Relaxed structures from a DFT study of Bi on Hf's site in HfO2 (P21/c)

They can include metastable forms and reference structures, such as a clean host or a free molecule. Learned potentials proposed many of the starting structures, and made any amorphous part.

A periodic cell (BiHf47O96, net moment 1 μB), relaxed in HSE06:
144
Lattice="-4.2489 10.3633 -5.2169 4.2489 10.3633 5.2169 11.0918 -5.1816 -5.2374" pbc="T T T"
Bi 7.784 5.369 -8.914
O 6.113 6.56 -7.898
O 6.594 3.78 -7.697
O 6.662 9.041 -7.733
O 8.48 0.874 -7.046
O 3.349 6.036 -7.026
O 8.514 6.062 -6.967
O 8.478 11.237 -7.041
Hf 5.084 10.147 -6.759
Hf 5.069 4.963 -6.74
Hf 7.305 2.36 -6.304
Hf 2.197 7.559 -6.318
Hf 7.29 7.575 -6.295
O 9.004 -1.7 -6.037
O 3.903 3.456 -6.024
O 9.025 3.462 -6.038
O -1.21 8.645 -6.018
O 3.917 8.633 -6.036
O 9.019 8.651 -6.031
O 10.803 -3.866 -5.433
O 10.852 1.265 -5.353
O 10.85 11.607 -5.351
O 5.736 1.252 -5.338
O 0.632 6.432 -5.344
O 5.731 6.433 -5.322
O 10.861 6.442 -5.334
O 0.623 11.619 -5.331
O 5.729 11.614 -5.345
O 6.216 3.923 -5.105
O 1.112 9.102 -5.115
O 6.216 9.105 -5.118
O 8.047 1.718 -4.417
O 2.928 6.909 -4.419
O 8.036 6.918 -4.409
O 2.929 12.087 -4.418
O 8.031 12.079 -4.432
O -2.174 12.174 -4.439
Hf 9.765 -2.369 -4.158
Hf -0.43 7.951 -4.151
Hf 9.735 13.151 -4.151
Hf 4.653 2.803 -4.138
Hf 9.764 2.806 -4.148
Hf 4.648 7.984 -4.138
Hf 9.762 7.992 -4.144
Hf -0.434 13.188 -4.135
Hf 4.652 13.165 -4.146
Hf 6.868 0.21 -3.702
Hf 11.99 0.216 -3.715
Hf 1.769 5.389 -3.703
Hf 6.87 5.396 -3.702
Hf 11.984 5.406 -3.707
Hf 1.757 10.576 -3.697
Hf 6.864 10.573 -3.704
Hf 11.984 10.578 -3.718
Hf 6.873 15.76 -3.712
O 8.59 -0.869 -3.427
O 3.485 4.315 -3.423
O 8.592 4.317 -3.431
O -1.506 9.489 -3.382
O 3.482 9.5 -3.426
O 8.586 9.495 -3.425
O 3.484 14.678 -3.428
O 8.589 14.68 -3.427
O 5.304 1.333 -2.726
O 10.416 1.335 -2.741
O 0.201 6.507 -2.727
O 5.303 6.519 -2.724
O 10.409 6.518 -2.735
O 0.198 11.706 -2.713
O 5.304 11.696 -2.734
O 10.411 11.672 -2.743
O 5.305 16.881 -2.735
O 5.787 -1.335 -2.506
O 5.789 3.844 -2.502
O 10.895 3.848 -2.517
O 0.673 3.853 -2.51
O 0.715 9.02 -2.483
O 5.786 9.027 -2.509
O 10.898 9.025 -2.516
O 0.682 14.218 -2.498
O 5.789 14.205 -2.512
O 2.494 0.866 -1.806
O 7.61 0.861 -1.812
O 2.507 6.046 -1.813
O 7.607 6.042 -1.807
O 12.717 6.058 -1.831
O 2.501 11.23 -1.807
O 7.613 11.232 -1.818
O 2.51 16.41 -1.811
Hf 4.215 -0.215 -1.528
Hf -0.897 4.97 -1.525
Hf 4.229 4.969 -1.529
Hf 9.33 4.967 -1.538
Hf -0.841 10.138 -1.479
Hf 4.219 10.149 -1.533
Hf 9.332 10.148 -1.54
Hf -0.897 15.33 -1.524
Hf 4.229 15.325 -1.541
Hf 1.325 2.392 -1.116
Hf 6.442 2.371 -1.094
Hf 11.542 2.375 -1.11
Hf 1.342 7.546 -1.086
Hf 6.44 7.559 -1.094
Hf 11.548 7.562 -1.099
Hf 1.333 12.745 -1.086
Hf 6.439 12.736 -1.096
Hf 1.325 17.914 -1.099
O 3.06 3.467 -0.818
O 8.162 3.45 -0.822
O 13.24 3.47 -0.825
O 3.056 8.636 -0.81
O 8.159 8.639 -0.817
O 3.052 13.822 -0.817
O 4.875 6.439 -0.114
O 9.984 6.438 -0.127
O 4.875 11.619 -0.129
O 0.185 19.41 0.044
O 0.238 3.943 0.102
O 5.369 3.931 0.106
O 10.463 3.925 0.096
O 0.249 9.108 0.12
O 5.36 9.108 0.099
O 10.465 9.108 0.099
O 0.244 14.284 0.112
O 5.359 14.288 0.1
O 2.074 6.906 0.804
O 7.181 6.91 0.798
O 12.291 6.908 0.789
O 2.073 12.087 0.8
O 7.182 12.084 0.797
O 2.067 17.277 0.803
Hf 3.794 7.989 1.079
Hf 8.901 7.988 1.074
Hf 3.789 13.171 1.074
Hf 6.015 5.402 1.519
Hf 6.009 10.576 1.511
O 2.629 4.33 1.799
O 2.609 9.496 1.795
O 7.73 9.494 1.8
O 2.614 14.677 1.8
O 4.447 6.519 2.495
O 4.447 11.699 2.464
O 4.924 9.029 2.701
Hf 3.342 10.151 3.674

A periodic cell (BiHf47O96, charge +1), relaxed in HSE06:
144
Lattice="-4.2489 10.3633 -5.2169 4.2489 10.3633 5.2169 11.0918 -5.1816 -5.2374" pbc="T T T"
Bi 7.753 5.374 -8.905
O 6.186 6.503 -7.975
O 6.667 3.851 -7.732
O 6.638 9.02 -7.731
O 8.482 0.875 -7.041
O 3.374 6.06 -7.038
O 8.496 6.056 -7.03
O 8.479 11.232 -7.041
Hf 5.078 10.154 -6.755
Hf 5.055 4.958 -6.732
Hf 7.318 2.368 -6.298
Hf 2.194 7.566 -6.317
Hf 7.301 7.59 -6.292
O 9.02 -1.716 -6.044
O 3.902 3.459 -6.024
O 9.029 3.473 -6.036
O -1.209 8.65 -6.017
O 3.911 8.646 -6.031
O 9.022 8.649 -6.031
O 10.847 -3.913 -5.374
O 10.852 1.262 -5.352
O 5.736 6.443 -5.357
O 10.856 11.639 -5.351
O 5.74 1.255 -5.335
O 0.622 6.443 -5.34
O 10.851 6.443 -5.342
O 0.622 11.621 -5.329
O 5.738 11.618 -5.345
O 6.213 3.923 -5.118
O 1.109 9.105 -5.113
O 6.219 9.105 -5.116
O 8.051 1.72 -4.427
O 2.933 6.898 -4.428
O 8.049 6.904 -4.431
O -2.196 12.094 -4.425
O 2.933 12.084 -4.42
O 8.037 12.082 -4.431
Hf 9.75 -2.35 -4.168
Hf -0.439 7.957 -4.155
Hf 4.65 2.798 -4.136
Hf 9.769 2.806 -4.145
Hf 4.645 7.986 -4.139
Hf 9.766 7.999 -4.141
Hf 9.733 13.149 -4.146
Hf -0.437 13.178 -4.123
Hf 4.655 13.169 -4.145
Hf 6.862 0.215 -3.704
Hf 11.99 0.213 -3.714
Hf 1.767 5.39 -3.704
Hf 6.873 5.395 -3.706
Hf 11.984 5.406 -3.71
Hf 1.761 10.581 -3.702
Hf 6.862 10.575 -3.699
Hf 11.984 10.585 -3.711
Hf 6.873 15.762 -3.712
O 8.585 -0.863 -3.43
O 3.475 4.301 -3.412
O 8.592 4.312 -3.427
O -1.593 9.504 -3.405
O 3.47 9.489 -3.417
O 8.587 9.497 -3.423
O 3.482 14.676 -3.421
O 8.596 14.671 -3.415
O 5.3 1.333 -2.725
O 10.422 1.334 -2.738
O 0.2 6.508 -2.729
O 5.303 6.512 -2.735
O 10.416 6.524 -2.734
O 0.19 11.699 -2.716
O 5.299 11.696 -2.73
O 10.416 11.711 -2.729
O 5.313 16.88 -2.732
O 5.784 -1.33 -2.507
O 0.671 3.849 -2.51
O 5.787 3.845 -2.504
O 10.903 3.849 -2.514
O 0.656 9.022 -2.5
O 5.782 9.029 -2.506
O 10.898 9.039 -2.513
O 0.677 14.211 -2.502
O 5.793 14.209 -2.511
O 2.494 0.872 -1.811
O 7.612 0.872 -1.819
O 2.503 6.043 -1.811
O 7.613 6.052 -1.82
O 12.723 6.057 -1.828
O 2.491 11.226 -1.805
O 7.613 11.238 -1.82
O 2.511 16.419 -1.815
Hf 4.216 -0.21 -1.53
Hf -0.892 4.974 -1.53
Hf 4.22 4.961 -1.528
Hf 9.331 4.967 -1.537
Hf -0.842 10.145 -1.482
Hf 4.214 10.146 -1.527
Hf 9.327 10.151 -1.534
Hf -0.892 15.336 -1.525
Hf 4.23 15.326 -1.539
Hf 1.32 2.389 -1.12
Hf 6.443 2.375 -1.093
Hf 11.55 2.375 -1.109
Hf 1.335 7.545 -1.087
Hf 6.439 7.557 -1.097
Hf 11.542 7.563 -1.102
Hf 1.333 12.746 -1.087
Hf 6.431 12.732 -1.095
Hf 1.344 17.906 -1.101
O 13.292 3.45 -0.824
O 3.042 3.451 -0.791
O 8.16 3.461 -0.813
O 3.044 8.636 -0.808
O 8.155 8.646 -0.812
O 3.047 13.826 -0.815
O 4.874 6.435 -0.121
O 9.986 6.438 -0.125
O 4.868 11.62 -0.121
O 0.238 3.932 0.104
O 5.354 3.923 0.111
O 10.475 3.925 0.095
O 0.251 9.109 0.116
O 5.35 9.105 0.109
O 10.467 9.106 0.099
O 0.238 14.3 0.111
O 5.355 14.292 0.099
O 0.235 19.501 0.129
O 2.072 6.895 0.8
O 7.183 6.903 0.792
O 12.3 6.902 0.782
O 2.064 12.094 0.802
O 7.18 12.078 0.793
O 2.069 17.276 0.802
Hf 3.789 7.984 1.081
Hf 8.898 7.989 1.074
Hf 3.783 13.175 1.073
Hf 6.015 5.399 1.511
Hf 6.007 10.576 1.516
O 2.611 4.301 1.812
O 2.61 9.498 1.795
O 7.721 9.489 1.804
O 2.611 14.685 1.799
O 4.446 6.509 2.49
O 4.436 11.701 2.483
O 4.913 9.023 2.729
Hf 3.338 10.158 3.669

A periodic cell (BiHf47O96, charge -1), relaxed in HSE06:
144
Lattice="-4.2489 10.3633 -5.2169 4.2489 10.3633 5.2169 11.0918 -5.1816 -5.2374" pbc="T T T"
Hf 7.702 5.362 -8.925
O 6.162 6.509 -7.95
O 6.639 3.831 -7.732
O 6.652 9.026 -7.736
O 8.471 0.864 -7.037
O 3.361 6.038 -7.021
O 8.487 6.05 -7.047
O 8.446 11.254 -7.001
Hf 5.08 4.965 -6.754
Hf 5.086 10.145 -6.76
Hf 7.303 2.371 -6.32
Hf 2.19 7.556 -6.302
Hf 7.315 7.555 -6.326
O 3.924 3.44 -6.054
O 9.011 -1.717 -6.041
O 9.019 3.445 -6.046
O -1.201 8.646 -6.016
O 3.915 8.638 -6.035
O 9.033 8.634 -6.049
O 10.748 -3.935 -5.383
O 5.741 1.252 -5.351
O 10.84 1.27 -5.355
O 0.754 11.497 -5.401
O 0.63 6.424 -5.329
O 5.74 6.436 -5.347
O 10.836 6.447 -5.308
O 5.736 11.612 -5.336
O 10.85 11.631 -5.343
O 6.227 3.928 -5.138
O 1.117 9.05 -5.093
O 6.226 9.104 -5.123
O -2.385 12.078 -4.462
O 8.041 1.726 -4.428
O 2.944 6.905 -4.424
O 8.038 6.912 -4.43
O 2.944 12.1 -4.414
O 8.032 12.102 -4.406
Hf 9.772 -2.383 -4.161
Hf 4.661 2.805 -4.152
Hf 9.76 2.811 -4.158
Hf -0.458 7.983 -4.125
Hf 4.665 7.982 -4.148
Hf 9.765 7.986 -4.14
Bi -0.529 13.135 -4.144
Hf 4.653 13.171 -4.138
Hf 9.756 13.163 -4.149
Hf 6.876 0.214 -3.707
Hf 11.963 0.242 -3.703
Hf 1.767 5.398 -3.704
Hf 6.875 5.392 -3.717
Hf 11.974 5.404 -3.709
Hf 1.793 10.564 -3.69
Hf 6.872 10.576 -3.706
Hf 11.98 10.577 -3.71
Hf 6.873 15.763 -3.702
O 3.505 4.343 -3.467
O 8.597 -0.871 -3.434
O 8.599 4.326 -3.441
O -1.628 9.509 -3.418
O 3.502 9.485 -3.418
O 8.595 9.506 -3.433
O 3.49 14.687 -3.425
O 8.599 14.691 -3.435
O 5.312 1.332 -2.756
O 10.396 1.349 -2.733
O 0.183 6.497 -2.725
O 5.314 6.515 -2.735
O 10.405 6.523 -2.722
O 5.324 11.701 -2.73
O 10.411 11.692 -2.739
O 5.312 16.884 -2.727
O 5.8 3.833 -2.559
O 0.301 11.562 -2.577
O 5.793 -1.34 -2.506
O 0.653 3.853 -2.523
O 10.898 3.853 -2.515
O 0.68 8.985 -2.5
O 5.805 9.02 -2.51
O 10.893 9.028 -2.496
O 5.793 14.212 -2.504
O 0.759 14.311 -2.369
O 2.507 0.864 -1.808
O 7.63 0.864 -1.83
O 7.609 6.039 -1.818
O 12.706 6.049 -1.823
O 2.511 6.068 -1.823
O 7.609 11.217 -1.804
O 2.596 11.276 -1.816
O 2.538 16.455 -1.82
Hf 4.242 4.969 -1.554
Hf 4.233 -0.237 -1.54
Hf -0.899 4.971 -1.527
Hf 9.332 4.968 -1.536
Hf -0.876 10.149 -1.514
Hf 4.241 10.149 -1.524
Hf 9.329 10.144 -1.534
Hf 4.222 15.334 -1.533
Hf -0.896 15.351 -1.507
Hf 1.283 2.366 -1.131
Hf 6.453 2.378 -1.106
Hf 11.533 2.386 -1.093
Hf 6.437 7.548 -1.09
Hf 1.334 7.552 -1.089
Hf 11.547 7.56 -1.094
Hf 1.338 12.736 -1.075
Hf 6.443 12.739 -1.094
Hf 1.334 17.924 -1.093
O 2.997 3.484 -0.939
O 8.204 3.429 -0.837
O 13.261 3.461 -0.816
O 8.163 8.626 -0.824
O 3.045 8.657 -0.809
O 3.063 13.834 -0.795
O 9.979 6.435 -0.12
O 4.842 6.469 -0.117
O 4.888 11.62 -0.112
O 5.483 4.022 -0.015
O 0.227 3.941 0.098
O 10.474 3.936 0.108
O 0.234 9.119 0.11
O 5.365 9.11 0.108
O 10.459 9.106 0.105
O 5.373 14.284 0.104
O 0.234 19.463 0.109
O 0.226 14.287 0.155
O 2.04 6.946 0.816
O 7.179 6.899 0.789
O 12.278 6.919 0.802
O 2.075 12.082 0.805
O 7.186 12.092 0.802
O 2.065 17.262 0.802
Hf 3.784 7.994 1.081
Hf 8.898 7.978 1.072
Hf 3.791 13.179 1.074
Hf 5.997 5.388 1.518
Hf 6.015 10.579 1.519
O 2.59 4.46 1.839
O 2.606 9.506 1.799
O 7.73 9.488 1.78
O 2.598 14.669 1.806
O 4.446 6.545 2.502
O 4.439 11.698 2.484
O 4.922 9.042 2.718
Hf 3.334 10.141 3.689

A periodic cell (BiHf47O96, charge +1), relaxed in HSE06:
144
Lattice="-4.2489 10.3633 -5.2169 4.2489 10.3633 5.2169 11.0918 -5.1816 -5.2374" pbc="T T T"
Bi 7.753 5.373 -8.906
O 6.186 6.502 -7.976
O 6.667 3.851 -7.732
O 6.638 9.019 -7.731
O 8.483 0.874 -7.043
O 3.374 6.059 -7.039
O 8.497 6.056 -7.031
O 8.48 11.231 -7.042
Hf 5.078 10.153 -6.756
Hf 5.056 4.957 -6.733
Hf 7.319 2.367 -6.299
Hf 2.194 7.565 -6.318
Hf 7.301 7.589 -6.293
O 9.02 -1.716 -6.045
O 3.902 3.458 -6.025
O 9.028 3.472 -6.037
O -1.209 8.649 -6.017
O 3.911 8.645 -6.032
O 9.022 8.648 -6.031
O 10.847 -3.914 -5.375
O 10.852 1.261 -5.353
O 5.736 6.442 -5.358
O 10.857 11.638 -5.352
O 5.74 1.254 -5.336
O 0.623 6.442 -5.341
O 10.851 6.442 -5.343
O 0.622 11.62 -5.33
O 5.738 11.618 -5.346
O 6.213 3.922 -5.119
O 1.11 9.104 -5.114
O 6.22 9.104 -5.117
O 8.052 1.719 -4.428
O 2.934 6.897 -4.429
O 8.05 6.903 -4.432
O -2.195 12.092 -4.426
O 2.934 12.082 -4.421
O 8.038 12.081 -4.432
Hf 9.75 -2.351 -4.169
Hf -0.438 7.956 -4.156
Hf 4.65 2.797 -4.137
Hf 9.769 2.806 -4.146
Hf 4.645 7.985 -4.14
Hf 9.766 7.998 -4.142
Hf 9.733 13.148 -4.147
Hf -0.437 13.177 -4.125
Hf 4.655 13.168 -4.146
Hf 6.863 0.214 -3.705
Hf 11.99 0.212 -3.715
Hf 1.767 5.39 -3.705
Hf 6.874 5.394 -3.707
Hf 11.984 5.405 -3.711
Hf 1.761 10.58 -3.703
Hf 6.862 10.574 -3.7
Hf 11.985 10.584 -3.712
Hf 6.873 15.761 -3.713
O 8.585 -0.864 -3.431
O 3.475 4.3 -3.413
O 8.592 4.311 -3.427
O -1.593 9.502 -3.405
O 3.47 9.488 -3.418
O 8.587 9.496 -3.424
O 3.482 14.674 -3.422
O 8.596 14.67 -3.416
O 5.301 1.333 -2.726
O 10.423 1.333 -2.739
O 0.2 6.507 -2.73
O 5.303 6.511 -2.737
O 10.417 6.523 -2.735
O 0.19 11.698 -2.717
O 5.3 11.695 -2.731
O 10.416 11.71 -2.73
O 5.314 16.879 -2.733
O 5.785 -1.331 -2.508
O 0.671 3.848 -2.512
O 5.787 3.844 -2.505
O 10.903 3.848 -2.515
O 0.657 9.021 -2.501
O 5.782 9.028 -2.507
O 10.898 9.038 -2.514
O 0.677 14.21 -2.503
O 5.793 14.208 -2.512
O 2.495 0.872 -1.812
O 7.613 0.871 -1.82
O 2.503 6.042 -1.813
O 7.614 6.052 -1.821
O 12.723 6.056 -1.829
O 2.491 11.226 -1.807
O 7.614 11.238 -1.821
O 2.511 16.418 -1.817
Hf 4.216 -0.211 -1.531
Hf -0.892 4.973 -1.531
Hf 4.221 4.96 -1.529
Hf 9.331 4.967 -1.538
Hf -0.842 10.144 -1.483
Hf 4.214 10.145 -1.528
Hf 9.328 10.15 -1.535
Hf -0.892 15.335 -1.526
Hf 4.231 15.325 -1.54
Hf 1.32 2.388 -1.121
Hf 6.443 2.374 -1.094
Hf 11.55 2.374 -1.11
Hf 1.336 7.544 -1.089
Hf 6.439 7.556 -1.098
Hf 11.542 7.563 -1.103
Hf 1.333 12.746 -1.088
Hf 6.431 12.731 -1.096
Hf 1.345 17.905 -1.102
O 13.292 3.449 -0.825
O 3.042 3.451 -0.792
O 8.16 3.46 -0.814
O 3.044 8.635 -0.809
O 8.156 8.645 -0.813
O 3.047 13.826 -0.816
O 4.875 6.434 -0.123
O 9.986 6.437 -0.126
O 4.868 11.619 -0.122
O 0.238 3.931 0.103
O 5.354 3.922 0.109
O 10.476 3.924 0.094
O 0.251 9.108 0.116
O 5.351 9.104 0.108
O 10.467 9.105 0.098
O 0.238 14.299 0.11
O 5.355 14.291 0.098
O 0.236 19.5 0.128
O 2.072 6.894 0.799
O 7.184 6.902 0.79
O 12.3 6.901 0.78
O 2.065 12.092 0.801
O 7.18 12.077 0.792
O 2.07 17.275 0.8
Hf 3.789 7.983 1.08
Hf 8.898 7.988 1.073
Hf 3.783 13.174 1.072
Hf 6.015 5.398 1.509
Hf 6.007 10.575 1.515
O 2.61 4.299 1.811
O 2.61 9.496 1.794
O 7.721 9.488 1.803
O 2.611 14.683 1.798
O 4.447 6.508 2.489
O 4.436 11.7 2.482
O 4.913 9.022 2.728
Hf 3.338 10.157 3.668

A periodic cell (BiHf47O96, net moment 1 μB), relaxed in HSE06:
144
Lattice="-4.2489 10.3633 -5.2169 4.2489 10.3633 5.2169 11.0918 -5.1816 -5.2374" pbc="T T T"
Hf 7.708 5.361 -8.919
O 6.166 6.511 -7.953
O 6.646 3.84 -7.729
O 6.655 9.028 -7.738
O 8.475 0.868 -7.036
O 3.364 6.045 -7.03
O 8.488 6.054 -7.05
O 8.465 11.24 -7.031
Hf 5.079 4.967 -6.752
Hf 5.089 10.143 -6.758
Hf 7.3 2.372 -6.316
Hf 2.193 7.558 -6.31
Hf 7.314 7.557 -6.324
O 9.025 -1.723 -6.045
O 3.917 3.45 -6.042
O 9.018 3.456 -6.042
O -1.203 8.647 -6.022
O 3.915 8.64 -6.035
O 9.034 8.639 -6.045
O 10.812 -3.934 -5.369
O 10.844 1.264 -5.353
O 0.684 11.554 -5.371
O 5.738 1.253 -5.346
O 0.628 6.435 -5.335
O 5.742 6.438 -5.346
O 10.851 6.439 -5.335
O 5.737 11.615 -5.343
O 10.853 11.627 -5.342
O 6.222 3.926 -5.127
O 1.115 9.081 -5.107
O 6.226 9.104 -5.124
O 8.044 1.724 -4.428
O 2.942 6.905 -4.426
O 8.047 6.905 -4.434
O -2.309 12.081 -4.448
O 2.938 12.091 -4.424
O 8.04 12.088 -4.423
Hf 9.769 -2.379 -4.155
Hf 9.762 2.81 -4.153
Hf 4.664 7.982 -4.15
Bi -0.506 13.142 -4.155
Hf 4.656 2.804 -4.147
Hf -0.458 7.988 -4.133
Hf 9.767 7.987 -4.145
Hf 4.654 13.17 -4.142
Hf 9.756 13.163 -4.148
Hf 6.876 0.212 -3.711
Hf 11.961 0.235 -3.716
Hf 1.764 5.402 -3.707
Hf 6.878 5.394 -3.714
Hf 11.981 5.399 -3.713
Hf 1.792 10.561 -3.7
Hf 6.872 10.575 -3.707
Hf 11.986 10.581 -3.708
Hf 6.875 15.761 -3.707
O 8.597 -0.871 -3.433
O 3.49 4.328 -3.442
O 8.596 4.319 -3.434
O -1.631 9.506 -3.417
O 3.497 9.488 -3.421
O 8.594 9.498 -3.431
O 3.484 14.681 -3.423
O 8.596 14.681 -3.431
O 5.312 1.333 -2.744
O 10.408 1.341 -2.739
O 0.191 6.512 -2.725
O 5.311 6.514 -2.735
O 10.415 6.518 -2.733
O 0.25 11.638 -2.657
O 5.311 11.698 -2.732
O 10.416 11.697 -2.736
O 5.311 16.88 -2.731
O 5.789 -1.338 -2.511
O 5.795 3.843 -2.529
O 10.9 3.849 -2.516
O 0.665 3.852 -2.517
O 0.676 9.016 -2.5
O 5.797 9.023 -2.509
O 10.899 9.029 -2.505
O 5.792 14.21 -2.509
O 0.723 14.271 -2.418
O 2.501 0.872 -1.813
O 7.624 0.863 -1.825
O 7.613 6.046 -1.819
O 12.719 6.047 -1.825
O 2.507 6.061 -1.821
O 2.535 11.243 -1.81
O 7.612 11.226 -1.814
O 2.522 16.437 -1.814
Hf 4.236 4.984 -1.556
Hf 4.221 -0.23 -1.546
Hf -0.898 4.972 -1.528
Hf 9.336 4.97 -1.538
Hf -0.89 10.142 -1.515
Hf 4.234 10.147 -1.526
Hf 9.332 10.146 -1.538
Hf -0.89 15.348 -1.498
Hf 4.227 15.334 -1.535
Hf 1.276 2.367 -1.135
Hf 6.459 2.373 -1.112
Hf 11.544 2.378 -1.1
Hf 1.332 7.558 -1.09
Hf 6.444 7.555 -1.093
Hf 11.554 7.559 -1.101
Hf 1.342 12.742 -1.071
Hf 6.443 12.739 -1.097
Hf 1.331 17.925 -1.089
O 3.013 3.473 -0.884
O 8.18 3.447 -0.828
O 13.266 3.456 -0.82
O 3.048 8.647 -0.811
O 8.164 8.635 -0.82
O 3.058 13.83 -0.803
O 9.986 6.437 -0.125
O 4.865 6.451 -0.119
O 4.88 11.62 -0.118
O 5.414 3.969 0.046
O 0.237 3.934 0.1
O 10.471 3.929 0.1
O 0.237 9.11 0.11
O 5.359 9.108 0.105
O 10.468 9.106 0.099
O 0.237 14.29 0.139
O 5.366 14.29 0.101
O 0.234 19.462 0.112
O 2.055 6.921 0.804
O 7.185 6.904 0.792
O 12.292 6.909 0.791
O 2.074 12.086 0.807
O 7.183 12.088 0.797
O 2.069 17.268 0.803
Hf 3.786 7.989 1.08
Hf 8.906 7.983 1.07
Hf 3.791 13.178 1.073
Hf 6.01 5.404 1.524
Hf 6.011 10.578 1.514
O 2.609 4.402 1.825
O 2.609 9.497 1.799
O 7.727 9.49 1.785
O 2.61 14.677 1.803
O 4.446 6.534 2.501
O 4.435 11.699 2.483
O 4.922 9.038 2.717
Hf 3.341 10.137 3.689
